Relaxed point defects in BaZrO3 (Pm-3m)

Each is one defect in a periodic cell, named by the atoms that it adds and removes. Nearby atoms may have rearranged, and its site needn't be the most stable one. Unless it was free, the lattice is the bulk crystal's, which may come from another functional.

One interstitial Li atom (Ba26LiO78Zr26, charge +1), relaxed in r2SCAN:
131
Lattice="12.6152 4.2051 0 0 12.6152 -4.2051 4.2051 0 12.6152" pbc="T T T"
O 2.105 12.616 -2.228
O 0.003 6.307 -2.103
O 2.103 8.422 -2.146
O 6.308 8.408 -2.098
Zr 2.105 10.514 -2.106
O 4.219 10.517 -2.11
Zr 6.33 10.493 -2.08
O 8.421 10.503 -2.093
Zr 10.519 10.51 -2.103
O 6.332 12.615 -2.106
O 10.509 12.613 -2.104
O 8.41 14.719 -2.083
Zr 10.498 14.7 -2.079
O 12.606 14.724 -2.104
O 2.106 1.974 -0.001
Ba 4.211 4.204 0.002
Ba 8.363 4.209 0.001
Ba 12.238 4.205 -0.002
O 2.104 6.333 -0.006
O 6.306 6.309 0.004
O 10.484 6.304 -0.001
Ba 4.207 8.409 0.005
Ba 8.412 8.407 0.01
Ba 12.606 8.407 0
O 6.315 10.512 0.007
O 10.519 10.51 -0.001
O 2.107 10.552 -0.017
Ba 4.216 12.614 -0.002
Ba 8.409 12.609 0.012
Ba 12.615 12.611 0.002
O 10.509 14.717 0.004
Zr 2.102 2.102 2.099
O 4.216 2.099 2.101
Zr 6.322 2.123 2.13
O 2.102 4.193 2.053
O 6.314 4.212 2.112
O 10.488 4.206 2.095
Zr 2.102 6.309 2.093
O 4.202 6.304 2.103
Zr 6.3 6.319 2.111
O 8.4 6.321 2.114
Zr 10.492 6.327 2.123
O 12.604 6.305 2.098
O 2.103 8.413 2.087
O 6.301 8.418 2.119
O 10.508 8.413 2.105
Zr 2.103 10.516 2.094
O 4.206 10.511 2.102
Zr 6.307 10.519 2.11
O 8.41 10.513 2.111
Zr 10.513 10.517 2.098
O 12.616 10.508 2.102
O 6.306 12.616 2.095
O 10.512 12.616 2.104
Zr 10.513 14.718 2.103
O 12.617 14.716 2.091
O 2.102 2.064 4.189
O 6.311 2.105 4.214
Ba 4.209 4.209 4.209
Ba 8.411 4.214 4.22
Ba 12.604 4.205 4.2
O 2.109 6.297 4.195
O 6.302 6.318 4.215
O 10.506 6.307 4.208
Ba 4.201 8.406 4.201
Ba 8.406 8.415 4.214
Ba 12.62 8.405 4.197
O 10.52 10.512 4.202
O 6.31 10.552 4.22
Ba 4.194 12.616 4.207
Ba 8.422 12.615 4.211
Ba 12.615 12.607 4.191
O 10.519 14.719 4.202
O 14.715 14.715 4.196
O 2.105 -0.001 6.315
O 4.205 2.104 6.308
Zr 6.307 2.099 6.316
O 8.409 2.104 6.319
O 6.308 4.203 6.323
O 10.514 4.204 6.307
O 4.209 6.311 6.308
Zr 6.309 6.306 6.317
O 8.41 6.312 6.308
Zr 10.514 6.303 6.313
O 12.617 6.308 6.3
Zr 14.719 6.301 6.3
O 10.519 8.407 6.306
O 14.726 8.403 6.291
O 4.195 10.516 6.308
Zr 6.308 10.513 6.31
O 8.423 10.514 6.314
Zr 10.534 10.493 6.288
O 12.626 10.499 6.295
Zr 14.726 10.501 6.3
O 10.536 12.614 6.314
O 14.713 12.609 6.3
Zr 10.528 14.735 6.285
O 12.616 14.716 6.289
Zr 14.704 14.698 6.281
O 6.308 8.422 6.356
O 6.307 12.615 6.432
O 6.303 2.064 8.426
Ba 4.204 4.206 8.406
Ba 8.41 4.209 8.408
Ba 12.618 4.211 8.399
O 6.308 6.282 8.416
O 10.506 6.31 8.412
O 14.711 6.308 8.404
Ba 4.199 8.411 8.409
Ba 8.421 8.413 8.41
Ba 12.614 8.413 8.401
O 10.543 10.517 8.411
O 14.72 10.511 8.406
O 6.304 10.642 8.41
Li 6.308 12.614 8.407
Ba 8.788 12.615 8.414
Ba 12.663 12.611 8.41
O 10.539 14.715 8.412
O 14.692 14.72 8.409
O 4.192 2.099 10.52
Zr 6.305 2.101 10.515
O 8.42 2.097 10.513
O 10.517 4.208 10.515
O 14.695 4.205 10.517
Zr 6.308 6.308 10.512
O 8.408 6.308 10.513
Zr 10.507 6.31 10.513
O 12.605 6.317 10.504
Zr 14.696 6.327 10.491
O 14.717 8.412 10.508
O 6.308 4.193 10.555

One interstitial H atom (Ba12HO36Zr12, charge +1), loosely relaxed in r2SCAN:
61
Lattice="4.2051 8.4101 4.2051 4.2051 4.2051 -8.4101 -4.2051 8.4101 -4.2051" pbc="T T T"
Zr 2.084 10.544 -10.509
O 1.831 12.658 -10.508
O 2.099 10.519 -8.406
Ba 4.233 12.601 -8.381
O 2.119 14.727 -8.418
Ba 4.226 16.829 -8.37
Ba -0.004 12.55 -8.28
O 2.369 4.241 -6.31
H 4.237 5.432 -6.303
Zr 1.963 6.303 -6.309
O 4.207 6.404 -6.305
O -2.024 8.398 -6.314
O 2.041 8.383 -6.303
O 4.201 10.43 -6.303
Zr -2.11 10.502 -6.292
Zr 2.107 10.498 -6.301
Zr 6.29 10.498 -6.318
O 0.002 10.578 -6.3
O 2.184 12.61 -6.304
O 6.216 12.612 -6.306
O -0.003 14.619 -6.319
Zr 2.101 14.732 -6.314
Zr 6.3 14.728 -6.302
O 4.203 14.81 -6.311
O 1.99 16.836 -6.299
O 4.207 18.753 -6.3
O 2.103 2.124 -4.197
Ba -0.019 4.203 -4.16
O -2.119 6.326 -4.208
O 2.076 6.311 -4.213
Ba 0.001 8.41 -4.213
Ba 4.216 8.408 -4.191
O -2.082 10.51 -4.191
O 2.114 10.507 -4.201
O 6.317 10.518 -4.208
Ba 0.009 12.627 -4.235
Ba 4.185 12.605 -4.244
O 2.099 14.71 -4.208
O 6.289 14.724 -4.196
Ba 4.176 16.835 -4.23
O -1.99 4.22 -2.107
O 2.004 4.208 -2.096
Zr 2.092 6.321 -2.107
O -0.016 6.465 -2.1
O 2.255 8.418 -2.103
O 0.036 10.352 -2.101
Zr -1.951 10.521 -2.099
Zr 2.156 10.516 -2.099
Zr 6.335 10.539 -2.099
O 4.232 10.679 -2.106
O -2.041 12.592 -2.103
O 1.961 12.607 -2.1
O 4.174 14.569 -2.1
Zr 2.067 14.698 -2.112
O -0.016 14.797 -2.118
Ba -0.011 16.76 -0.117
Ba -0.002 4.216 -0.017
O 2.09 6.304 -0.003
Ba 4.208 8.412 -0.01
O 2.121 10.517 0.004
O 4.203 10.422 2.125

One interstitial H atom (Ba26HO78Zr26, charge -1), relaxed in r2SCAN:
131
Lattice="12.6152 4.2051 0 0 12.6152 -4.2051 4.2051 0 12.6152" pbc="T T T"
O 6.318 14.718 -4.193
O 0.004 6.298 -2.1
O 6.304 8.4 -2.084
Zr 2.105 10.491 -2.122
O 4.215 10.514 -2.087
Zr 6.323 10.496 -2.073
O 8.421 10.481 -2.091
Zr 10.525 10.504 -2.099
O 2.103 12.608 -2.129
O 6.337 12.611 -2.078
O 10.507 12.608 -2.084
O 8.412 14.712 -2.09
Zr 10.504 14.705 -2.08
O 12.609 14.718 -2.087
O 2.103 8.38 -2.036
O 2.103 2.268 0.028
Ba 4.171 4.167 -0.019
Ba 8.394 4.206 0.007
O 2.103 6.261 0.018
O 6.316 6.266 -0.008
O 10.501 6.302 0.014
Ba 4.199 8.405 -0.001
Ba 8.406 8.406 0.012
Ba 12.657 8.368 -0.019
O 2.097 10.514 0.004
O 6.317 10.521 0.004
O 10.518 10.499 0.001
Ba 4.212 12.615 0.012
Ba 8.4 12.609 0.013
Ba 12.63 12.598 -0.006
O 10.517 14.721 0.008
Ba 12.492 4.203 0.111
O 6.308 8.399 1.998
Zr 2.103 2.1 2.085
O 4.213 2.088 2.119
Zr 6.318 2.113 2.135
O 6.317 4.205 2.127
O 10.492 4.203 2.13
Zr 2.11 6.297 2.119
O 4.205 6.308 2.109
Zr 6.3 6.318 2.095
O 8.406 6.312 2.112
Zr 10.496 6.317 2.128
O 12.607 6.296 2.118
O 2.091 8.409 2.092
O 10.515 8.408 2.112
Zr 2.097 10.503 2.089
O 4.198 10.521 2.094
Zr 6.309 10.511 2.139
O 8.421 10.52 2.094
Zr 10.53 10.503 2.093
O 12.622 10.503 2.113
O 6.308 12.622 2.118
O 10.545 12.614 2.075
O 8.419 14.719 2.097
Zr 10.522 14.725 2.099
O 12.616 14.721 2.114
O 2.104 4.209 2.187
Ba 4.103 12.619 4.125
Ba 8.515 12.614 4.126
O 2.092 2.09 4.211
O 6.314 2.103 4.212
Ba 4.215 4.208 4.219
Ba 8.396 4.219 4.227
Ba 12.623 4.209 4.213
O 10.515 6.311 4.219
O 6.305 6.368 4.194
Ba 4.24 8.439 4.234
Ba 8.371 8.443 4.236
Ba 12.621 8.413 4.209
O 6.309 10.276 4.181
O 10.517 10.516 4.209
O 14.711 10.54 4.222
Ba 12.631 12.612 4.213
O 10.515 14.71 4.208
O 14.718 14.715 4.211
O 6.308 12.614 5.362
O 6.31 4.241 6.22
O 4.197 2.103 6.297
Zr 6.307 2.125 6.347
O 10.523 4.21 6.308
O 14.681 4.208 6.288
O 4.206 6.32 6.319
O 8.41 6.319 6.315
Zr 10.504 6.315 6.32
O 12.608 6.34 6.315
Zr 14.708 6.319 6.296
Zr 6.306 6.366 6.306
O 10.477 8.425 6.32
O 14.722 8.417 6.302
O 6.307 8.455 6.319
Zr 10.518 10.524 6.317
O 12.621 10.505 6.316
Zr 14.726 10.518 6.32
O 4.213 10.635 6.339
O 8.405 10.634 6.339
Zr 6.309 10.734 6.312
O 10.594 12.613 6.323
O 14.743 12.631 6.327
Zr 10.515 14.701 6.316
O 12.616 14.717 6.315
Zr 14.717 14.732 6.317
H 6.31 12.618 7.475
O 6.305 2.339 8.387
Ba 4.249 4.189 8.43
Ba 8.365 4.189 8.432
Ba 12.604 4.206 8.414
O 6.31 6.305 8.414
O 10.53 6.306 8.415
O 14.717 6.303 8.415
Ba 4.253 8.434 8.399
Ba 8.366 8.435 8.401
Ba 12.616 8.409 8.417
O 6.308 10.348 8.436
O 10.528 10.515 8.424
O 14.701 10.515 8.419
Ba 12.63 12.611 8.422
O 14.709 14.722 8.426
Ba 8.535 12.608 8.522
Zr 6.308 1.879 10.517
O 4.213 1.978 10.547
O 8.403 1.979 10.546
O 6.309 4.162 10.515
O 10.488 4.186 10.504
O 14.637 4.205 10.526
Zr 6.311 6.247 10.523
O 8.411 6.294 10.516
Zr 10.506 6.299 10.514
O 12.611 6.313 10.516
Zr 14.714 6.294 10.52
O 14.757 8.393 10.513

One interstitial H atom (Ba26HO78Zr26, atomic moments summing to 0.7 μB), relaxed in r2SCAN:
131
Lattice="12.6152 4.2051 0 0 12.6152 -4.2051 4.2051 0 12.6152" pbc="T T T"
O 6.316 14.715 -4.196
O 2.103 8.409 -2.092
O 6.304 8.407 -2.091
Zr 2.102 10.518 -2.118
O 4.209 10.52 -2.105
Zr 6.319 10.504 -2.087
O 8.415 10.498 -2.095
Zr 10.518 10.506 -2.101
O 2.103 12.621 -2.135
O 6.318 12.613 -2.1
O 10.512 12.612 -2.095
O 8.411 14.716 -2.091
Zr 10.504 14.709 -2.09
O 12.611 14.725 -2.103
O 2.102 2.269 0.012
Ba 4.199 4.201 0.005
Ba 8.397 4.201 0.001
O 2.101 6.291 0
O 6.312 6.281 -0.004
O 10.503 6.305 0.006
Ba 4.2 8.412 -0.002
Ba 8.409 8.407 0.005
Ba 12.623 8.407 0.005
O 2.098 10.522 -0.009
O 6.309 10.531 0.002
O 10.516 10.509 0
Ba 4.205 12.617 0.006
Ba 8.407 12.61 0.008
Ba 12.625 12.615 0.001
O 10.514 14.718 0.004
Ba 12.503 4.2 0.07
O 6.307 8.402 2.033
Zr 2.1 2.108 2.092
O 4.209 2.093 2.11
Zr 6.315 2.11 2.121
O 6.308 4.203 2.116
O 10.504 4.205 2.11
Zr 2.101 6.305 2.105
O 4.203 6.308 2.103
Zr 6.304 6.313 2.1
O 8.408 6.309 2.109
Zr 10.502 6.315 2.115
O 12.609 6.298 2.106
O 2.099 8.412 2.098
O 10.512 8.411 2.109
Zr 2.099 10.511 2.093
O 4.201 10.517 2.094
Zr 6.307 10.507 2.114
O 8.413 10.519 2.095
Zr 10.516 10.513 2.1
O 12.614 10.512 2.105
O 6.306 12.615 2.149
O 10.526 12.615 2.092
O 8.412 14.713 2.1
Zr 10.514 14.719 2.105
O 12.613 14.72 2.106
O 2.101 4.215 2.159
O 2.096 2.097 4.204
O 6.311 2.084 4.212
Ba 4.201 4.203 4.206
Ba 8.405 4.207 4.21
Ba 12.614 4.209 4.212
O 6.305 6.339 4.199
O 10.512 6.307 4.211
Ba 4.208 8.408 4.195
Ba 8.402 8.411 4.199
Ba 12.622 8.413 4.207
O 6.307 10.366 4.187
O 10.508 10.518 4.208
O 14.714 10.534 4.21
Ba 4.174 12.616 4.181
Ba 8.439 12.613 4.181
Ba 12.621 12.618 4.207
O 10.506 14.71 4.21
O 14.72 14.721 4.204
O 6.309 12.599 5.832
O 4.203 2.1 6.3
Zr 6.308 2.107 6.325
O 6.309 4.216 6.251
O 10.512 4.206 6.312
O 14.703 4.205 6.297
O 4.204 6.307 6.312
Zr 6.306 6.305 6.302
O 8.409 6.311 6.309
Zr 10.511 6.31 6.312
O 12.613 6.317 6.312
Zr 14.715 6.309 6.302
O 6.304 8.414 6.299
O 10.505 8.413 6.311
O 14.718 8.411 6.307
O 4.207 10.542 6.323
Zr 6.306 10.486 6.294
O 8.406 10.536 6.327
Zr 10.513 10.511 6.309
O 12.615 10.51 6.308
Zr 14.718 10.514 6.309
O 10.535 12.612 6.318
O 14.725 12.619 6.316
Zr 10.512 14.714 6.313
O 12.613 14.715 6.309
Zr 14.715 14.718 6.306
H 6.305 12.739 7.407
O 6.305 2.236 8.4
Ba 4.213 4.204 8.407
Ba 8.399 4.204 8.407
Ba 12.612 4.203 8.412
O 6.308 6.309 8.406
O 10.515 6.31 8.413
O 14.725 6.301 8.412
Ba 4.209 8.412 8.412
Ba 8.405 8.413 8.411
Ba 12.618 8.408 8.411
O 6.305 10.45 8.399
O 10.522 10.512 8.418
O 14.712 10.514 8.413
Ba 12.625 12.613 8.412
O 14.712 14.72 8.416
Ba 8.523 12.61 8.48
O 4.211 2.059 10.54
Zr 6.307 2.117 10.515
O 8.403 2.062 10.54
O 6.306 4.201 10.487
O 10.501 4.198 10.506
O 14.69 4.203 10.524
O 4.207 6.31 10.51
Zr 6.309 6.309 10.511
O 8.41 6.307 10.511
Zr 10.512 6.302 10.515
O 12.615 6.31 10.511
Zr 14.718 6.305 10.513
O 14.735 8.404 10.512

One interstitial Mg atom (Ba12MgO36Zr12, charge +2), loosely relaxed in r2SCAN:
61
Lattice="4.2051 8.4101 4.2051 4.2051 4.2051 -8.4101 -4.2051 8.4101 -4.2051" pbc="T T T"
Zr 2.107 10.483 -10.482
Zr 2.111 14.744 -10.482
Ba 0.002 8.404 -8.389
Ba 4.195 8.377 -8.409
O 2.109 10.565 -8.431
Ba 0.001 12.624 -8.437
O 2.095 14.675 -8.427
Ba 4.201 16.851 -8.405
O 4.205 10.496 -6.35
O 0 6.332 -6.278
Zr 2.103 6.309 -6.311
O 4.206 6.285 -6.345
O 2.131 8.418 -6.313
Zr -2.107 10.544 -6.345
O 0.013 10.511 -6.313
Zr 2.121 10.551 -6.341
O 2.13 12.624 -6.279
O 6.255 12.616 -6.31
O 0.011 14.684 -6.299
Zr 2.103 14.718 -6.311
O 4.195 14.754 -6.325
O 2.079 16.814 -6.344
O 4.193 18.93 -6.312
O -2.112 8.413 -6.165
Ba 0.008 4.238 -4.213
O 2.145 6.304 -4.204
O -2.123 6.455 -4.207
Mg -2.101 8.412 -4.21
Ba 0.518 8.43 -4.188
Ba 4.267 8.419 -4.197
O -2.079 10.368 -4.211
O 2.152 10.526 -4.204
O 6.26 10.501 -4.214
Ba 0.007 12.586 -4.218
Ba 4.142 12.606 -4.22
Ba 7.895 12.598 -4.228
O 6.266 14.723 -4.215
O 2.112 14.763 -4.196
O 2.098 18.873 -4.193
O -2.09 8.41 -2.254
O 2.11 4.189 -2.062
O 0.015 6.312 -2.124
Zr 2.131 6.283 -2.073
O 2.157 8.411 -2.107
O 0.017 10.509 -2.117
Zr 2.13 10.54 -2.067
O 4.207 10.53 -2.07
Zr 6.29 10.476 -2.076
O 2.111 12.635 -2.056
O 6.279 12.61 -2.105
O -0.015 14.724 -2.097
Zr 2.095 14.692 -2.14
O 2.112 6.319 -0.007
Ba 0.019 8.416 -0.016
Ba 4.187 8.405 0.01
O 2.096 10.503 -0.001
O 2.096 4.187 2.047
Zr 2.077 6.282 2.059
Zr 2.075 10.54 2.066
O 4.192 10.51 2.116
O 2.096 12.633 2.053

One interstitial Mg atom (Ba12MgO36Zr12), loosely relaxed in r2SCAN:
61
Lattice="4.2051 8.4101 4.2051 4.2051 4.2051 -8.4101 -4.2051 8.4101 -4.2051" pbc="T T T"
O 2.124 8.462 -10.488
Zr 2.346 14.935 -10.268
O 2.14 6.284 -8.412
Ba 0.013 8.418 -8.377
O -2.089 10.525 -8.37
O 2.067 10.561 -8.418
Ba -0.017 12.607 -8.358
O 2.19 14.833 -8.303
Ba 4.305 16.86 -8.309
O 4.139 10.505 -6.353
O 2.13 4.195 -6.321
O 0.041 6.327 -6.289
Zr 2.139 6.277 -6.337
O -2.117 8.403 -6.265
O 2.119 8.402 -6.318
O 6.305 8.442 -6.306
Zr -2.128 10.486 -6.277
O -0.012 10.492 -6.287
Zr 2.086 10.509 -6.308
O 2.097 12.631 -6.286
O 0.011 14.727 -6.291
O 4.212 14.796 -6.262
O 4.209 18.943 -6.339
O 4.311 6.318 -6.249
Zr 2.12 14.735 -6.231
O 2.105 16.826 -6.192
Ba 7.838 12.091 -4.762
Ba 0.035 4.215 -4.195
O 2.136 6.29 -4.221
Ba 0.063 8.402 -4.224
Ba 4.181 8.42 -4.191
O 6.112 10.342 -4.184
O 2.117 10.519 -4.196
Ba 0.016 12.625 -4.229
Ba 4.161 12.621 -4.198
O 2.17 14.724 -4.177
O -2.028 10.535 -4.107
Mg -3.262 9.291 -3.29
O 0.018 14.555 -2.298
O 0 2.083 -2.062
O 2.098 4.197 -2.095
Zr -2.106 6.35 -2.108
Zr 2.104 6.304 -2.121
O -0.006 6.352 -2.15
O 2.122 8.427 -2.103
Zr 2.177 10.531 -2.084
Zr 6.314 10.499 -2.093
O 2.219 12.625 -2.107
Zr 2.112 14.708 -2.093
O -2.018 8.525 -2.025
O 4.23 10.514 -2.036
O 0.106 10.63 -2.016
O 2.052 6.29 -0.069
Ba -0.013 4.223 -0.015
Ba 0.009 8.386 0.007
Ba 4.212 8.416 -0.036
O 2.146 10.599 0.005
O 2.063 14.732 0.004
O 1.91 8.455 1.896
Zr 2.002 6.273 2.002
Zr 2.095 10.526 2.094

One interstitial Mg atom (Ba12MgO36Zr12, charge +1, atomic moments summing to 0.7 μB), loosely relaxed in r2SCAN:
61
Lattice="4.2051 8.4101 4.2051 4.2051 4.2051 -8.4101 -4.2051 8.4101 -4.2051" pbc="T T T"
O 0.006 10.572 -10.564
O 2.11 8.458 -10.5
Zr 2.35 14.94 -10.261
Ba 0.008 8.42 -8.375
O -2.091 10.528 -8.374
O 2.064 10.555 -8.42
Ba -0.018 12.606 -8.357
O 2.182 14.836 -8.309
Ba 4.311 16.877 -8.302
O 4.151 10.5 -6.361
O 0.037 6.332 -6.288
Zr 2.132 6.28 -6.332
O 4.308 6.288 -6.273
O -2.141 8.403 -6.264
O 2.132 8.399 -6.323
O 6.275 8.441 -6.329
Zr -2.122 10.49 -6.283
O -0.012 10.482 -6.286
Zr 2.08 10.51 -6.309
O 2.102 12.63 -6.295
O 0.01 14.728 -6.283
O 4.215 14.782 -6.268
Zr 2.116 14.734 -6.225
O 2.124 16.83 -6.203
Ba 7.867 12.117 -4.733
Ba 0.036 4.215 -4.2
O 2.141 6.284 -4.221
O -2.162 6.362 -4.198
Ba 0.065 8.399 -4.228
Ba 4.173 8.417 -4.179
O 6.136 10.362 -4.193
O 2.12 10.517 -4.196
Ba 0.026 12.622 -4.237
Ba 4.157 12.617 -4.195
O 2.164 14.726 -4.174
O 6.353 14.675 -4.212
O -2.033 10.518 -4.111
Mg -3.242 9.286 -3.29
O 0.008 14.571 -2.271
O -0.007 6.341 -2.154
O 2.095 4.195 -2.088
Zr -2.096 6.346 -2.098
Zr 2.105 6.304 -2.127
O 2.108 8.425 -2.098
Zr 2.182 10.53 -2.088
Zr 6.314 10.499 -2.08
O 2.21 12.628 -2.088
O 6.331 12.605 -2.134
Zr 2.123 14.708 -2.092
O -0.004 2.067 -2.042
O -2.02 8.52 -2.038
O 4.233 10.512 -2.045
O 0.1 10.64 -2.01
O 2.044 6.284 -0.055
Ba -0.025 4.211 -0.027
Ba 0.009 8.388 0.009
Ba 4.214 8.412 -0.041
O 2.149 10.584 0.009
O 1.933 8.446 1.923
Zr 2 6.275 1.999
Zr 2.092 10.542 2.091

One interstitial Cu atom (Ba12CuO36Zr12, charge +1), loosely relaxed in r2SCAN:
61
Lattice="4.2051 8.4101 4.2051 4.2051 4.2051 -8.4101 -4.2051 8.4101 -4.2051" pbc="T T T"
Zr 2.107 10.552 -10.483
Zr 2.106 14.707 -10.477
O 2.104 12.63 -10.219
O 2.086 6.399 -8.42
Ba 0.01 8.426 -8.413
Ba 4.193 8.397 -8.417
O 2.083 10.377 -8.419
Ba -0.013 12.636 -8.41
O 2.119 14.896 -8.408
O 4.203 10.498 -6.352
O 2.146 12.63 -6.438
Zr 2.099 6.328 -6.308
O 4.204 6.295 -6.321
O -0.006 6.351 -6.304
Zr -2.11 10.516 -6.348
O 0.007 10.53 -6.286
Zr 2.118 10.553 -6.347
O 6.225 12.634 -6.264
O 0.009 14.678 -6.326
Zr 2.102 14.735 -6.311
O 4.195 14.795 -6.297
O 4.193 18.943 -6.339
O 2.15 8.424 -6.24
O 2.054 16.84 -6.184
Cu -2.107 8.427 -4.258
O 2.116 2.273 -4.206
Ba 0.004 4.255 -4.203
O 2.113 6.254 -4.198
O -2.093 6.516 -4.211
Ba 0.478 8.443 -4.177
Ba 4.254 8.428 -4.199
O -2.114 10.336 -4.209
O 6.259 10.446 -4.209
O 2.144 10.615 -4.208
Ba -0.004 12.602 -4.208
Ba 4.151 12.633 -4.224
Ba 7.926 12.618 -4.228
O 2.079 14.572 -4.215
O 2.097 16.84 -2.395
O 6.249 12.639 -2.174
Zr 2.094 14.755 -2.151
Zr 2.128 6.288 -2.069
O 0.014 6.357 -2.104
O 2.181 8.427 -2.147
O 0.012 10.5 -2.139
Zr 6.287 10.508 -2.071
Zr 2.126 10.567 -2.073
O 4.201 10.562 -2.067
O -0.017 14.763 -2.071
O 2.078 4.198 -1.982
O 2.091 12.657 -1.99
O 2.13 6.391 -0.002
Ba 0.034 8.428 0.004
Ba 4.166 8.423 -0.003
O 2.072 10.462 -0.003
Ba -0.002 12.663 -0.007
O 2.107 4.196 1.983
O 2.117 12.658 1.974
Zr 2.076 6.288 2.068
O 4.189 10.498 2.098
Zr 2.078 10.567 2.066

One interstitial Cu atom (Ba12CuO36Zr12, charge +3), loosely relaxed in r2SCAN:
61
Lattice="4.2051 8.4101 4.2051 4.2051 4.2051 -8.4101 -4.2051 8.4101 -4.2051" pbc="T T T"
Zr 2.108 10.463 -10.454
Zr 2.11 14.77 -10.459
Ba 0.017 8.394 -8.403
Ba 4.185 8.395 -8.397
O 2.106 10.617 -8.44
Ba -0.018 12.632 -8.426
O 2.098 14.63 -8.439
Ba 4.189 16.834 -8.401
O 4.206 10.496 -6.354
Zr -2.107 10.564 -6.374
O 2.077 16.807 -6.371
O -0.008 6.339 -6.277
Zr 2.103 6.308 -6.311
O 4.214 6.279 -6.346
O 2.141 8.425 -6.331
O 0.006 10.508 -6.311
Zr 2.119 10.559 -6.326
O 2.129 12.632 -6.253
O 6.244 12.615 -6.323
O 0.01 14.677 -6.298
Zr 2.103 14.719 -6.311
O 4.196 14.76 -6.326
O 4.201 18.929 -6.313
O -2.11 8.411 -6.053
Ba 0.023 4.223 -4.225
O 2.152 6.284 -4.199
O -2.12 6.565 -4.206
Cu -2.103 8.411 -4.21
Ba 0.523 8.425 -4.196
Ba 4.25 8.428 -4.194
O -2.084 10.256 -4.213
O 6.254 10.478 -4.219
O 2.158 10.55 -4.199
Ba 0.015 12.602 -4.221
Ba 4.162 12.599 -4.222
Ba 7.89 12.602 -4.22
O 6.261 14.744 -4.218
O 2.108 14.806 -4.184
O 2.1 18.82 -4.183
O -2.094 8.411 -2.367
Zr 2.096 14.667 -2.164
O -0.006 2.107 -2.089
O 0.007 6.306 -2.124
Zr 2.123 6.292 -2.073
O 2.169 8.412 -2.095
O 0.009 10.512 -2.12
Zr 2.124 10.536 -2.066
O 4.206 10.532 -2.065
Zr 6.292 10.468 -2.091
O 6.271 12.603 -2.087
O -0.007 14.72 -2.094
O 2.119 4.173 -2.014
O 2.113 12.651 -1.993
O 2.114 6.329 -0.008
Ba 0.042 8.413 0.005
Ba 4.166 8.408 -0.012
O 2.093 10.494 0.001
O 2.093 4.171 1.986
O 2.088 12.65 2.006
Zr 2.083 6.286 2.058
Zr 2.083 10.53 2.066

One interstitial Cu atom (Ba12CuO36Zr12, charge -1), loosely relaxed in r2SCAN:
61
Lattice="4.2051 8.4101 4.2051 4.2051 4.2051 -8.4101 -4.2051 8.4101 -4.2051" pbc="T T T"
O 2.261 12.704 -10.35
Ba 0.018 8.427 -8.381
O -2.092 10.536 -8.372
O 2.083 10.524 -8.417
Ba -0.005 12.611 -8.405
O 2.197 14.849 -8.318
O 0.04 6.333 -6.296
Zr 2.156 6.274 -6.336
O 2.105 8.406 -6.31
O 6.312 8.45 -6.299
Zr -2.126 10.48 -6.258
O -0.006 10.501 -6.315
Zr 2.083 10.501 -6.319
O 4.154 10.508 -6.334
O 2.103 12.626 -6.309
O 0.004 14.724 -6.303
Zr 2.114 14.729 -6.257
O 4.206 14.787 -6.273
O 4.198 18.895 -6.313
O 4.273 6.402 -6.153
O 2.086 16.82 -6.185
Ba 7.917 12.15 -4.691
Ba 0.025 4.218 -4.198
O 2.096 6.295 -4.213
Ba 0.007 8.41 -4.221
Ba 4.182 8.416 -4.186
O 6.132 10.356 -4.174
O 2.106 10.517 -4.202
Ba 0.017 12.622 -4.235
Ba 4.168 12.613 -4.197
O 2.167 14.696 -4.193
O 6.304 14.716 -4.208
O -1.949 10.616 -4.14
Cu -3.264 9.307 -3.29
O 0.029 14.566 -2.28
O 2.099 4.2 -2.11
O -2.086 4.254 -2.087
O -0.006 6.323 -2.134
Zr 2.095 6.297 -2.121
Zr -2.12 6.371 -2.12
O 2.101 8.422 -2.102
Zr 2.155 10.526 -2.09
Zr 6.305 10.496 -2.084
O 2.222 12.617 -2.128
O 6.288 12.601 -2.096
Zr 2.124 14.702 -2.103
O 2.11 16.806 -2.125
O 4.216 10.489 -2.037
O 0.091 10.64 -2.019
Zr -1.911 10.688 -1.91
O 2.066 6.294 -0.052
Ba 0.001 4.191 0.002
Ba 0.013 8.378 0.011
Ba 4.207 8.411 -0.039
O 2.124 10.59 -0.001
O 2.091 14.685 -0.007
Ba 0.08 12.639 0.079
O 1.935 8.462 1.924
Zr 2.038 6.289 2.038
Zr 2.098 10.538 2.095
O 4.204 10.512 2.091

One interstitial Cu atom (Ba12CuO36Zr12, atomic moments summing to 0.8 μB), loosely relaxed in r2SCAN:
61
Lattice="4.2051 8.4101 4.2051 4.2051 4.2051 -8.4101 -4.2051 8.4101 -4.2051" pbc="T T T"
Ba 0.009 8.42 -8.384
O -2.091 10.538 -8.382
O 2.078 10.515 -8.418
Ba -0.012 12.611 -8.403
O 2.187 14.845 -8.324
O 0.03 6.336 -6.296
Zr 2.136 6.282 -6.328
O 2.109 8.404 -6.312
O 6.295 8.45 -6.315
Zr -2.122 10.489 -6.278
O -0.006 10.495 -6.313
Zr 2.082 10.502 -6.317
O 4.166 10.504 -6.343
O 2.102 12.625 -6.319
Zr 2.111 14.728 -6.252
O 4.209 14.77 -6.278
O 4.203 18.923 -6.331
O 4.263 6.373 -6.183
O 2.1 16.823 -6.202
Ba 7.962 12.192 -4.65
Ba 0.029 4.215 -4.196
O 2.101 6.292 -4.213
Ba 0.013 8.407 -4.218
Ba 4.173 8.417 -4.185
O 6.164 10.387 -4.189
O 2.11 10.519 -4.203
O -1.969 10.59 -4.153
Ba 0.023 12.622 -4.237
Ba 4.165 12.614 -4.201
O 2.152 14.698 -4.19
O 6.322 14.7 -4.211
Cu -3.239 9.319 -3.265
O 0.014 14.593 -2.245
O -2.095 4.242 -2.094
O 2.102 4.199 -2.102
O -0.007 6.311 -2.133
Zr 2.094 6.297 -2.125
O 4.208 6.317 -2.094
Zr -2.107 6.353 -2.108
O 2.091 8.42 -2.099
Zr 2.158 10.523 -2.095
O 4.219 10.491 -2.052
Zr 6.307 10.497 -2.079
O 2.21 12.619 -2.109
O 6.294 12.603 -2.118
Zr 2.126 14.704 -2.103
O 2.09 16.809 -2.115
O -1.962 8.481 -1.961
O 0.085 10.64 -2.021
Zr -1.903 10.698 -1.902
Ba -0.007 4.184 -0.01
O 2.063 6.293 -0.041
Ba 0.014 8.383 0.013
Ba 4.21 8.41 -0.037
O 2.128 10.57 0.002
O 2.077 14.715 -0.003
Ba 0.082 12.653 0.082
Zr 2.035 6.29 2.034
O 1.964 8.444 1.957
Zr 2.094 10.543 2.092
O 4.201 10.499 2.114
